Relaxed structures: Fm-3m CaS(100) on P4/nmm PrSF(001)

1 cell of CaS(100) on 1 of PrSF(001), with [01-1] along [100]; the film is strained by −1.2% and −1.2% in the plane and +0.7% along its normal. The learned potential PET-MAD placed the film on the substrate, for up to three pairs of terminations. DFT then relaxed up to 6 Å on each side of the interface, with the rest of the substrate held and the rest of the film rigid, and the same atoms of each slab alone.

The interface (7 Ca, 6 F, 6 Pr and 13 S atoms), relaxed in r2SCAN+rVV10:
32
Lattice="3.9719 0 0 0 3.9719 0 0 0 51.84" pbc="T T F"
S 1.99 0 6.539
Pr 0.005 1.98 7.469
F 1.989 1.982 9.112
F 0.006 3.968 9.114
Pr 1.987 3.97 10.739
S 0 1.986 11.608
S 1.986 0 13.681
Pr 0 1.986 14.527
F 0 0 16.109
F 1.986 1.986 16.109
Pr 1.986 0 17.691
S 0 1.986 18.537
S 1.986 0 20.61
Pr 0 1.986 21.464
F 0 0 23.057
F 1.986 1.985 23.057
Pr 1.986 3.971 24.661
S 0 1.985 25.418
S 1.986 3.971 27.985
Ca 0 1.985 28.122
S 0 1.985 30.937
Ca 1.986 3.971 30.893
Ca 0 1.985 33.765
S 1.986 3.971 33.765
S 0 1.985 36.626
Ca 1.986 3.971 36.626
Ca 0 1.985 39.486
S 1.986 3.971 39.486
S 0 1.984 42.318
Ca 1.987 3.97 42.353
Ca 0.003 1.982 45.125
S 1.989 3.969 45.206

The strained slab of Fm-3m CaS(100) alone (7 Ca and 7 S atoms), relaxed in r2SCAN+rVV10:
14
Lattice="3.9719 0 0 0 3.9719 0 0 0 30.24" pbc="T T F"
S 1.985 3.969 6.536
Ca 3.971 1.983 6.631
S 3.971 1.984 9.421
Ca 1.985 3.97 9.399
Ca 3.97 1.985 12.26
S 1.984 3.971 12.26
S 3.97 1.985 15.121
Ca 1.984 3.971 15.121
Ca 3.97 1.985 17.981
S 1.984 3.971 17.981
S 3.97 1.984 20.813
Ca 1.985 3.97 20.849
Ca 0.001 1.982 23.62
S 1.987 3.969 23.701
